Relaxed structures from a DFT study of the ligand transfer F* + Hhfac → hfac* + HF, which hands hfac to a top Al atom (originally bonded to 5 F) on α-AlF3(01-12) at its fivefold site

They can include metastable forms and reference structures, such as a clean host or a free molecule. Learned potentials proposed many of the starting structures, and made any amorphous part.

A slab (Al48C5F150H2O2), relaxed in r2SCAN+rVV10 with the first 56 atoms held:
207
Lattice="13.872 0 0 0.5614 13.8607 0 0 0 27.5" pbc="T T F"
F 6.68 0.451 6
F 13.616 0.451 6.001
F 3.353 3.916 6
F 10.285 3.914 6.001
F 6.958 7.379 6.001
F 13.898 7.383 6
F 3.633 10.847 6
F 10.57 10.849 6
F 1.965 0.369 7.363
F 8.901 0.369 7.363
F 3.991 1.794 7.396
F 10.927 1.794 7.397
F 5.574 3.834 7.363
F 12.509 3.834 7.362
F 0.663 5.26 7.395
F 7.6 5.259 7.396
F 2.246 7.3 7.363
F 9.181 7.299 7.362
F 4.272 8.725 7.396
F 11.207 8.725 7.395
F 5.854 10.765 7.363
F 12.791 10.765 7.363
F 0.944 12.19 7.396
F 7.88 12.19 7.396
Al 0.153 0.141 7.579
Al 7.089 0.141 7.579
Al 3.762 3.606 7.579
Al 10.697 3.606 7.58
Al 0.434 7.072 7.579
Al 7.37 7.071 7.579
Al 4.042 10.536 7.579
Al 10.978 10.537 7.579
Al 3.605 0.18 7.966
Al 10.541 0.18 7.967
Al 0.277 3.646 7.966
Al 7.214 3.645 7.967
Al 3.886 7.111 7.966
Al 10.822 7.111 7.965
Al 0.559 10.576 7.966
Al 7.494 10.576 7.966
F 6.93 1.913 8.076
F 13.866 1.913 8.076
F 2.002 3.298 8.083
F 8.938 3.297 8.086
F 3.603 5.378 8.076
F 10.539 5.378 8.075
F 5.611 6.763 8.085
F 12.546 6.763 8.082
F 7.211 8.843 8.075
F 14.147 8.843 8.077
F 2.283 10.227 8.084
F 9.219 10.228 8.083
F 3.883 12.308 8.076
F 10.819 12.308 8.077
F 5.891 13.693 8.084
F 12.827 13.693 8.084
F 4.138 3.338 9.422
F 11.08 3.334 9.419
F 0.814 6.803 9.419
F 4.418 10.271 9.423
F 11.359 10.27 9.422
F 1.093 13.736 9.424
F 8.03 13.73 9.417
F 7.726 6.826 9.467
F 3.289 0.606 9.614
F 10.228 0.603 9.616
F 6.895 4.073 9.61
F 13.841 4.068 9.616
F 3.594 7.537 9.619
F 10.514 7.534 9.614
F 7.179 10.986 9.616
F 14.114 11.002 9.614
F 5.454 0.6 10.873
F 12.393 0.597 10.879
F 0.671 2.016 10.883
F 7.604 2.012 10.856
F 2.134 4.065 10.885
F 9.068 4.053 10.876
F 4.278 5.48 10.883
F 11.228 5.475 10.872
F 12.678 7.529 10.866
F 0.947 8.948 10.88
F 7.882 8.94 10.942
F 2.405 10.997 10.872
F 9.346 10.993 10.865
F 4.551 12.414 10.879
F 11.49 12.411 10.885
F 5.746 7.532 10.956
Al 0.273 0.277 11.139
Al 7.207 0.277 11.13
Al 3.885 3.742 11.137
Al 10.823 3.741 11.131
Al 0.553 7.207 11.135
Al 4.157 10.673 11.14
Al 11.094 10.668 11.138
Al 7.498 7.201 11.238
Al 3.742 0.28 11.348
Al 7.351 3.738 11.332
Al 10.967 7.206 11.349
Al 0.694 10.676 11.348
Al 7.63 10.674 11.348
Al 10.679 0.278 11.35
Al 0.42 3.746 11.352
Al 4.026 7.213 11.358
F 3.491 2.043 11.614
F 10.434 2.042 11.614
F 5.598 3.408 11.605
F 12.54 3.415 11.611
F 7.103 5.482 11.63
F 14.038 5.507 11.614
F 2.267 6.885 11.598
F 9.232 6.86 11.617
F 3.764 8.979 11.615
F 10.715 8.971 11.615
F 5.872 10.363 11.614
F 12.813 10.354 11.611
F 7.378 12.445 11.599
F 14.318 12.44 11.616
F 2.55 13.818 11.614
F 9.486 13.82 11.612
F 13.839 0.744 12.877
F 6.901 0.76 12.864
F 3.6 4.203 12.881
F 10.519 4.206 12.865
F 14.115 7.67 12.872
F 3.832 11.144 12.874
F 10.787 11.132 12.877
F 7.258 7.592 12.995
F 4.13 0.002 13.068
F 11.071 0.006 13.07
F 7.713 3.416 13.053
F 0.818 3.474 13.071
F 4.372 6.937 13.074
F 11.389 6.942 13.062
F 1.083 10.403 13.068
F 8.044 10.441 13.053
F 2.12 0.631 14.434
F 9.063 0.653 14.415
F 4.267 2.139 14.385
F 11.237 2.139 14.4
F 12.681 4.105 14.404
F 7.857 5.538 14.366
F 0.949 5.608 14.423
F 2.386 7.581 14.403
F 9.38 7.561 14.398
F 4.533 9.087 14.442
F 12.938 11.038 14.408
F 5.994 11.062 14.363
F 1.217 12.54 14.409
F 8.176 12.556 14.354
Al 0.377 0.415 14.524
Al 7.32 0.416 14.506
Al 3.973 3.872 14.533
Al 10.944 3.873 14.505
Al 0.652 7.348 14.52
F 11.487 9.081 14.459
Al 4.259 10.821 14.519
Al 11.195 10.818 14.526
F 5.727 4.078 14.551
Al 7.636 7.3 14.768
Al 3.892 0.396 14.905
Al 10.827 0.402 14.908
Al 7.514 3.84 14.852
Al 0.561 3.862 14.913
Al 4.146 7.328 14.907
Al 11.098 7.322 14.902
Al 0.829 10.794 14.908
Al 7.761 10.815 14.866
F 9.309 3.516 15.043
F 5.695 0.09 15.082
F 12.624 0.088 15.103
F 0.245 2.061 15.128
F 7.19 2.057 15.14
F 2.353 3.531 15.106
F 3.818 5.515 15.123
F 10.8 5.512 15.11
F 5.901 7.002 15.063
F 12.903 7.014 15.097
F 0.518 8.995 15.128
F 7.458 9.056 15.063
F 2.628 10.504 15.1
F 9.57 10.51 15.109
F 4.138 12.464 15.143
F 11.077 12.467 15.133
F 7.454 11.31 16.428
F 3.63 0.843 16.487
F 10.532 0.837 16.487
F 7.386 4.22 16.516
F 0.262 4.273 16.497
O 8.046 6.901 16.547
F 3.812 7.709 16.494
F 10.855 7.68 16.52
F 0.527 11.214 16.489
H 8.713 4.655 17.139
F 6.311 8.759 17.433
O 9.621 4.667 17.576
C 8.123 7.25 17.746
C 7.313 8.464 18.251
F 8.126 9.517 18.368
C 9.765 5.581 18.477
F 12.059 5.157 18.59
C 8.974 6.678 18.702
C 10.979 5.294 19.358
F 6.803 8.196 19.461
H 9.116 7.22 19.625
F 10.79 4.157 20.037
F 11.193 6.276 20.235

A slab (Al48C5F150H2O2), relaxed in r2SCAN+rVV10 with the first 56 atoms held:
207
Lattice="13.872 0 0 0.5614 13.8607 0 0 0 27.5" pbc="T T F"
F 6.68 0.451 6
F 13.616 0.451 6.001
F 3.353 3.916 6
F 10.285 3.914 6.001
F 6.958 7.379 6.001
F 13.898 7.383 6
F 3.633 10.847 6
F 10.57 10.849 6
F 1.965 0.369 7.363
F 8.901 0.369 7.363
F 3.991 1.794 7.396
F 10.927 1.794 7.397
F 5.574 3.834 7.363
F 12.509 3.834 7.362
F 0.663 5.26 7.395
F 7.6 5.259 7.396
F 2.246 7.3 7.363
F 9.181 7.299 7.362
F 4.272 8.725 7.396
F 11.207 8.725 7.395
F 5.854 10.765 7.363
F 12.791 10.765 7.363
F 0.944 12.19 7.396
F 7.88 12.19 7.396
Al 0.153 0.141 7.579
Al 7.089 0.141 7.579
Al 3.762 3.606 7.579
Al 10.697 3.606 7.58
Al 0.434 7.072 7.579
Al 7.37 7.071 7.579
Al 4.042 10.536 7.579
Al 10.978 10.537 7.579
Al 3.605 0.18 7.966
Al 10.541 0.18 7.967
Al 0.277 3.646 7.966
Al 7.214 3.645 7.967
Al 3.886 7.111 7.966
Al 10.822 7.111 7.965
Al 0.559 10.576 7.966
Al 7.494 10.576 7.966
F 6.93 1.913 8.076
F 13.866 1.913 8.076
F 2.002 3.298 8.083
F 8.938 3.297 8.086
F 3.603 5.378 8.076
F 10.539 5.378 8.075
F 5.611 6.763 8.085
F 12.546 6.763 8.082
F 7.211 8.843 8.075
F 14.147 8.843 8.077
F 2.283 10.227 8.084
F 9.219 10.228 8.083
F 3.883 12.308 8.076
F 10.819 12.308 8.077
F 5.891 13.693 8.084
F 12.827 13.693 8.084
F 4.145 3.336 9.416
F 0.815 6.803 9.42
F 7.747 6.808 9.424
F 4.42 10.27 9.424
F 11.357 10.269 9.419
F 1.098 13.729 9.418
F 8.027 13.734 9.422
F 11.057 3.364 9.469
F 3.294 0.603 9.616
F 10.228 0.598 9.616
F 6.919 4.075 9.617
F 13.83 4.075 9.608
F 3.57 7.538 9.614
F 10.51 7.516 9.618
F 7.177 11 9.614
F 14.117 10.996 9.616
F 2.132 4.064 10.845
F 5.457 0.599 10.883
F 12.396 0.588 10.874
F 0.68 2.011 10.872
F 7.604 2.017 10.879
F 9.075 4.071 10.946
F 4.275 5.483 10.878
F 5.733 7.532 10.874
F 12.675 7.529 10.87
F 0.947 8.942 10.886
F 7.879 8.95 10.88
F 2.409 10.989 10.879
F 9.342 10.999 10.875
F 4.556 12.412 10.886
F 11.496 12.408 10.875
F 11.212 5.476 10.957
Al 0.274 0.272 11.129
Al 7.213 0.278 11.138
Al 3.88 3.743 11.128
Al 0.55 7.203 11.136
Al 7.486 7.21 11.142
Al 4.161 10.672 11.14
Al 11.095 10.674 11.134
Al 10.824 3.736 11.24
Al 0.42 3.744 11.328
Al 4.023 7.211 11.348
Al 0.694 10.67 11.35
Al 7.631 10.678 11.349
Al 3.745 0.281 11.352
Al 10.681 0.273 11.353
Al 7.355 3.749 11.353
Al 10.958 7.213 11.355
F 3.491 2.044 11.612
F 10.431 2.019 11.63
F 5.594 3.422 11.596
F 12.561 3.398 11.619
F 7.092 5.514 11.616
F 14.044 5.506 11.609
F 2.27 6.886 11.61
F 9.2 6.899 11.619
F 3.773 8.974 11.617
F 10.702 8.982 11.597
F 12.813 10.35 11.612
F 5.876 10.353 11.613
F 7.378 12.44 11.613
F 14.324 12.433 11.611
F 2.553 13.814 11.611
F 9.486 13.806 11.612
F 6.91 0.741 12.875
F 13.839 0.731 12.86
F 3.547 4.206 12.861
F 7.163 7.682 12.875
F 14.118 7.651 12.882
F 3.851 11.138 12.878
F 10.787 11.141 12.872
F 0.858 3.505 13.043
F 10.578 4.117 12.998
F 4.131 0.014 13.075
F 7.725 3.47 13.064
F 4.411 6.937 13.069
F 11.369 7.006 13.063
F 1.086 10.386 13.068
F 8.017 10.401 13.069
F 11.623 13.834 13.074
F 5.709 4.115 14.317
F 2.122 0.621 14.434
F 4.262 2.145 14.428
F 11.2 2.095 14.403
F 12.713 4.13 14.386
F 7.866 5.629 14.428
F 2.392 7.566 14.4
F 9.319 7.618 14.397
F 4.54 9.074 14.416
F 11.493 9.096 14.42
F 6.004 11.028 14.424
F 12.949 11.041 14.409
F 1.236 12.523 14.372
F 8.149 12.538 14.392
Al 0.381 0.39 14.501
Al 7.307 0.415 14.526
F 9.052 0.624 14.485
Al 3.983 3.884 14.503
F 0.943 5.617 14.54
Al 0.649 7.363 14.535
Al 7.585 7.362 14.522
Al 4.262 10.811 14.525
Al 11.201 10.823 14.519
Al 10.963 3.849 14.774
Al 0.555 3.852 14.848
Al 3.887 0.394 14.921
Al 10.835 0.397 14.914
Al 7.461 3.869 14.879
Al 4.158 7.326 14.906
Al 11.083 7.351 14.892
Al 0.837 10.799 14.903
Al 7.773 10.799 14.909
F 0.247 2.059 15.034
F 10.764 5.599 15.028
F 5.681 0.078 15.101
F 12.643 0.067 15.103
F 7.147 2.06 15.112
F 2.351 3.561 15.089
F 9.221 3.551 15.098
F 3.856 5.523 15.126
F 5.954 7.038 15.101
F 12.898 7.046 15.112
F 0.534 9.004 15.145
F 7.45 9.005 15.143
F 2.636 10.487 15.1
F 9.572 10.495 15.091
F 4.136 12.454 15.137
F 11.081 12.456 15.143
F 7.029 4.268 16.439
F 3.598 0.809 16.506
F 10.594 0.759 16.532
F 0.281 4.07 16.521
F 3.84 7.733 16.488
F 10.8 7.767 16.482
F 0.551 11.246 16.48
F 7.494 11.236 16.49
O 11.432 3.547 16.561
H 13.611 2.773 17.191
F 9.475 5.22 17.33
O 13.557 1.877 17.643
C 11.029 3.466 17.745
C 9.807 4.287 18.212
F 8.772 3.47 18.418
C 12.624 1.778 18.528
C 11.552 2.611 18.724
F 13.542 13.334 18.664
C 12.845 0.559 19.422
F 10.098 4.892 19.373
H 10.979 2.489 19.631
F 0.09 0.721 20.142
F 11.827 0.376 20.264

A slab (Al48C5F150H2O2), relaxed in r2SCAN+rVV10 with the first 56 atoms held:
207
Lattice="13.872 0 0 0.5614 13.8607 0 0 0 27.5" pbc="T T F"
F 6.68 0.451 6
F 13.616 0.451 6.001
F 3.353 3.916 6
F 10.285 3.914 6.001
F 6.958 7.379 6.001
F 13.898 7.383 6
F 3.633 10.847 6
F 10.57 10.849 6
F 1.965 0.369 7.363
F 8.901 0.369 7.363
F 3.991 1.794 7.396
F 10.927 1.794 7.397
F 5.574 3.834 7.363
F 12.509 3.834 7.362
F 0.663 5.26 7.395
F 7.6 5.259 7.396
F 2.246 7.3 7.363
F 9.181 7.299 7.362
F 4.272 8.725 7.396
F 11.207 8.725 7.395
F 5.854 10.765 7.363
F 12.791 10.765 7.363
F 0.944 12.19 7.396
F 7.88 12.19 7.396
Al 0.153 0.141 7.579
Al 7.089 0.141 7.579
Al 3.762 3.606 7.579
Al 10.697 3.606 7.58
Al 0.434 7.072 7.579
Al 7.37 7.071 7.579
Al 4.042 10.536 7.579
Al 10.978 10.537 7.579
Al 3.605 0.18 7.966
Al 10.541 0.18 7.967
Al 0.277 3.646 7.966
Al 7.214 3.645 7.967
Al 3.886 7.111 7.966
Al 10.822 7.111 7.965
Al 0.559 10.576 7.966
Al 7.494 10.576 7.966
F 6.93 1.913 8.076
F 13.866 1.913 8.076
F 2.002 3.298 8.083
F 8.938 3.297 8.086
F 3.603 5.378 8.076
F 10.539 5.378 8.075
F 5.611 6.763 8.085
F 12.546 6.763 8.082
F 7.211 8.843 8.075
F 14.147 8.843 8.077
F 2.283 10.227 8.084
F 9.219 10.228 8.083
F 3.883 12.308 8.076
F 10.819 12.308 8.077
F 5.891 13.693 8.084
F 12.827 13.693 8.084
F 4.14 3.337 9.418
F 0.813 6.798 9.42
F 7.747 6.809 9.421
F 4.42 10.269 9.423
F 11.358 10.268 9.417
F 1.097 13.728 9.42
F 8.026 13.737 9.426
F 11.053 3.364 9.469
F 3.3 0.603 9.617
F 10.234 0.595 9.619
F 6.921 4.076 9.617
F 13.84 4.072 9.612
F 3.566 7.537 9.613
F 10.505 7.517 9.615
F 7.176 11.006 9.612
F 14.118 10.998 9.615
F 5.462 0.603 10.893
F 12.4 0.585 10.885
F 0.689 2.008 10.872
F 7.605 2.02 10.881
F 2.132 4.063 10.866
F 4.272 5.483 10.879
F 5.73 7.536 10.864
F 12.672 7.521 10.869
F 0.945 8.938 10.879
F 7.88 8.955 10.871
F 2.41 10.987 10.876
F 9.344 11.001 10.871
F 4.561 12.41 10.882
F 11.499 12.405 10.881
F 9.075 4.072 10.967
F 11.209 5.474 10.953
Al 0.279 0.27 11.134
Al 7.217 0.282 11.146
Al 3.88 3.741 11.132
Al 0.549 7.198 11.133
Al 7.482 7.215 11.135
Al 4.162 10.672 11.139
Al 11.096 10.672 11.132
Al 10.827 3.732 11.242
Al 0.422 3.736 11.34
Al 4.021 7.212 11.345
Al 10.952 7.21 11.346
Al 0.696 10.667 11.348
Al 7.631 10.682 11.346
Al 3.75 0.279 11.353
Al 10.683 0.271 11.359
Al 7.35 3.753 11.353
F 3.491 2.042 11.615
F 10.431 2.017 11.631
F 5.589 3.424 11.594
F 12.567 3.388 11.612
F 7.085 5.521 11.608
F 14.046 5.499 11.618
F 2.269 6.884 11.608
F 9.194 6.901 11.616
F 3.772 8.974 11.616
F 10.703 8.978 11.591
F 12.815 10.345 11.608
F 5.877 10.353 11.612
F 7.378 12.443 11.615
F 14.328 12.43 11.617
F 2.559 13.807 11.609
F 9.489 13.804 11.612
F 6.933 0.747 12.89
F 13.857 0.741 12.865
F 3.562 4.205 12.872
F 14.119 7.65 12.875
F 7.157 7.704 12.864
F 3.85 11.137 12.877
F 10.786 11.121 12.87
F 10.622 4.106 12.999
F 4.144 0.003 13.073
F 0.842 3.48 13.065
F 7.673 3.471 13.066
F 4.412 6.939 13.066
F 11.347 7.004 13.057
F 1.091 10.373 13.064
F 8.019 10.409 13.066
F 11.61 13.838 13.081
F 2.134 0.624 14.413
F 4.264 2.143 14.403
F 11.227 2.08 14.449
F 5.703 4.119 14.432
F 12.715 4.108 14.443
F 7.853 5.643 14.36
F 2.392 7.566 14.392
F 9.31 7.628 14.422
F 4.545 9.073 14.421
F 6.003 11.039 14.413
F 12.95 11.019 14.394
F 1.265 12.51 14.37
F 8.155 12.551 14.401
Al 0.398 0.38 14.503
Al 7.32 0.434 14.549
F 9.063 0.638 14.548
Al 3.973 3.878 14.518
F 0.942 5.602 14.535
Al 0.65 7.348 14.525
Al 7.57 7.369 14.508
F 11.482 9.081 14.456
Al 4.262 10.812 14.525
Al 11.2 10.811 14.518
Al 10.965 3.824 14.789
Al 3.895 0.394 14.912
Al 10.859 0.374 14.939
Al 0.558 3.815 14.882
Al 7.475 3.891 14.888
Al 4.152 7.325 14.902
Al 11.072 7.334 14.875
Al 0.839 10.786 14.897
Al 7.769 10.809 14.904
F 9.221 3.555 15.003
F 10.732 5.591 15.024
F 12.663 0.02 15.063
F 5.688 0.089 15.106
F 0.257 2.028 15.113
F 7.141 2.084 15.139
F 2.351 3.54 15.11
F 3.825 5.526 15.117
F 5.948 7.029 15.097
F 12.883 7.03 15.064
F 0.529 8.986 15.143
F 7.432 9.011 15.131
F 2.639 10.475 15.101
F 9.565 10.485 15.087
F 11.077 12.435 15.129
F 4.137 12.456 15.139
F 3.598 0.828 16.491
F 0.298 4.129 16.539
F 7.211 4.381 16.464
F 3.842 7.719 16.488
F 10.816 7.688 16.498
F 0.543 11.226 16.473
F 7.486 11.232 16.487
F 10.7 0.662 16.565
O 11.261 3.692 16.626
H 13.247 5.109 17.188
F 8.933 2.391 17.375
O 13.01 5.99 17.619
C 10.688 3.996 17.709
C 9.665 2.992 18.301
C 11.929 6.066 18.305
C 10.923 5.136 18.477
F 12.575 8.328 18.596
F 10.36 2.069 18.977
F 8.833 3.592 19.162
C 11.892 7.341 19.157
H 10.219 5.345 19.27
F 10.645 7.741 19.389
F 12.464 7.053 20.342

A slab (Al48C5F149HO2), relaxed in r2SCAN+rVV10 with the first 56 atoms held:
205
Lattice="13.872 0 0 0.5614 13.8607 0 0 0 27.5" pbc="T T F"
F 6.68 0.451 6
F 13.616 0.451 6.001
F 3.353 3.916 6
F 10.285 3.914 6.001
F 6.958 7.379 6.001
F 13.898 7.383 6
F 3.633 10.847 6
F 10.57 10.849 6
F 1.965 0.369 7.363
F 8.901 0.369 7.363
F 3.991 1.794 7.396
F 10.927 1.794 7.397
F 5.574 3.834 7.363
F 12.509 3.834 7.362
F 0.663 5.26 7.395
F 7.6 5.259 7.396
F 2.246 7.3 7.363
F 9.181 7.299 7.362
F 4.272 8.725 7.396
F 11.207 8.725 7.395
F 5.854 10.765 7.363
F 12.791 10.765 7.363
F 0.944 12.19 7.396
F 7.88 12.19 7.396
Al 0.153 0.141 7.579
Al 7.089 0.141 7.579
Al 3.762 3.606 7.579
Al 10.697 3.606 7.58
Al 0.434 7.072 7.579
Al 7.37 7.071 7.579
Al 4.042 10.536 7.579
Al 10.978 10.537 7.579
Al 3.605 0.18 7.966
Al 10.541 0.18 7.967
Al 0.277 3.646 7.966
Al 7.214 3.645 7.967
Al 3.886 7.111 7.966
Al 10.822 7.111 7.965
Al 0.559 10.576 7.966
Al 7.494 10.576 7.966
F 6.93 1.913 8.076
F 13.866 1.913 8.076
F 2.002 3.298 8.083
F 8.938 3.297 8.086
F 3.603 5.378 8.076
F 10.539 5.378 8.075
F 5.611 6.763 8.085
F 12.546 6.763 8.082
F 7.211 8.843 8.075
F 14.147 8.843 8.077
F 2.283 10.227 8.084
F 9.219 10.228 8.083
F 3.883 12.308 8.076
F 10.819 12.308 8.077
F 5.891 13.693 8.084
F 12.827 13.693 8.084
F 4.14 3.341 9.421
F 0.813 6.806 9.423
F 7.746 6.806 9.421
F 4.419 10.271 9.424
F 11.358 10.26 9.415
F 1.101 13.73 9.419
F 8.019 13.743 9.441
F 11.058 3.355 9.458
F 3.302 0.605 9.618
F 10.218 0.613 9.605
F 6.919 4.065 9.619
F 13.848 4.069 9.616
F 3.569 7.538 9.614
F 10.506 7.523 9.615
F 7.177 10.998 9.615
F 14.115 11.001 9.615
F 11.496 12.401 10.841
F 5.463 0.6 10.917
F 12.401 0.592 10.854
F 0.686 2.011 10.88
F 7.607 2.012 10.914
F 2.136 4.071 10.877
F 9.074 4.06 10.948
F 4.274 5.487 10.881
F 11.211 5.475 10.927
F 5.732 7.536 10.874
F 12.672 7.528 10.867
F 0.944 8.949 10.885
F 7.879 8.945 10.877
F 2.407 10.996 10.879
F 9.343 10.99 10.872
F 4.557 12.414 10.884
Al 0.277 0.278 11.133
Al 3.882 3.745 11.137
Al 0.548 7.205 11.139
Al 7.484 7.208 11.137
Al 4.16 10.675 11.139
Al 11.095 10.669 11.126
Al 7.216 0.273 11.177
Al 10.829 3.733 11.217
Al 10.685 0.269 11.313
Al 4.02 7.215 11.349
Al 10.957 7.207 11.349
Al 0.693 10.677 11.349
Al 7.63 10.671 11.349
Al 3.744 0.284 11.354
Al 0.426 3.742 11.354
Al 7.351 3.748 11.355
F 3.488 2.047 11.615
F 10.44 2.012 11.626
F 5.592 3.422 11.598
F 12.561 3.394 11.608
F 7.089 5.515 11.606
F 14.041 5.507 11.618
F 2.267 6.891 11.612
F 9.2 6.894 11.613
F 3.769 8.978 11.614
F 10.707 8.978 11.601
F 5.875 10.35 11.614
F 12.811 10.356 11.613
F 7.383 12.427 11.621
F 14.318 12.441 11.614
F 2.551 13.814 11.613
F 9.504 13.793 11.605
F 6.948 0.7 12.927
F 13.828 0.741 12.876
F 3.592 4.213 12.879
F 7.164 7.672 12.875
F 14.113 7.676 12.875
F 3.85 11.142 12.877
F 10.785 11.15 12.864
F 10.598 4.139 12.963
F 11.675 13.786 13.018
F 4.114 0.006 13.073
F 0.846 3.467 13.067
F 7.674 3.503 13.074
F 4.405 6.949 13.071
F 11.363 6.98 13.057
F 1.08 10.412 13.073
F 8.02 10.377 13.068
F 11.245 2.073 14.305
F 2.118 0.642 14.433
F 9.096 0.638 14.369
F 4.273 2.149 14.407
F 12.719 4.117 14.383
F 0.96 5.621 14.419
F 2.389 7.592 14.421
F 9.319 7.609 14.386
F 4.538 9.084 14.418
F 11.493 9.086 14.397
F 6.004 11.034 14.426
F 12.937 11.052 14.418
F 1.212 12.55 14.418
F 8.175 12.507 14.371
Al 0.378 0.427 14.52
Al 3.978 3.886 14.531
F 5.717 4.125 14.509
F 7.864 5.624 14.463
Al 0.646 7.351 14.524
Al 7.585 7.359 14.522
Al 4.258 10.819 14.525
Al 11.198 10.811 14.506
Al 7.341 0.383 14.616
Al 10.992 3.834 14.711
Al 10.849 0.387 14.773
Al 3.891 0.402 14.906
Al 0.56 3.874 14.911
Al 7.497 3.86 14.905
Al 4.15 7.337 14.91
Al 11.086 7.331 14.884
Al 0.831 10.797 14.911
Al 7.772 10.792 14.901
F 9.256 3.498 14.987
F 10.738 5.578 15.043
F 5.669 0.062 15.072
F 12.611 0.085 15.113
F 0.24 2.06 15.14
F 7.163 2.068 15.099
F 2.361 3.545 15.102
F 3.827 5.541 15.123
F 5.951 7.037 15.097
F 12.895 7.025 15.098
F 0.514 9.003 15.13
F 7.453 9 15.145
F 2.628 10.495 15.101
F 9.582 10.493 15.105
F 4.125 12.459 15.136
F 11.072 12.475 15.119
F 3.618 0.818 16.495
O 10.535 0.851 16.484
O 11.279 3.541 16.524
F 7.308 4.202 16.532
F 0.321 4.281 16.507
F 3.867 7.751 16.497
F 10.798 7.773 16.466
F 0.532 11.224 16.493
F 7.499 11.218 16.49
F 7.786 0.048 16.596
C 9.708 1.269 17.347
C 10.59 3.525 17.565
C 8.637 0.243 17.735
C 9.727 2.492 17.977
F 9.706 12.921 17.983
F 9.592 5.571 18.1
F 11.757 5.471 18.233
C 10.637 4.801 18.433
F 7.835 0.617 18.699
H 9.055 2.679 18.801
F 10.534 4.499 19.736
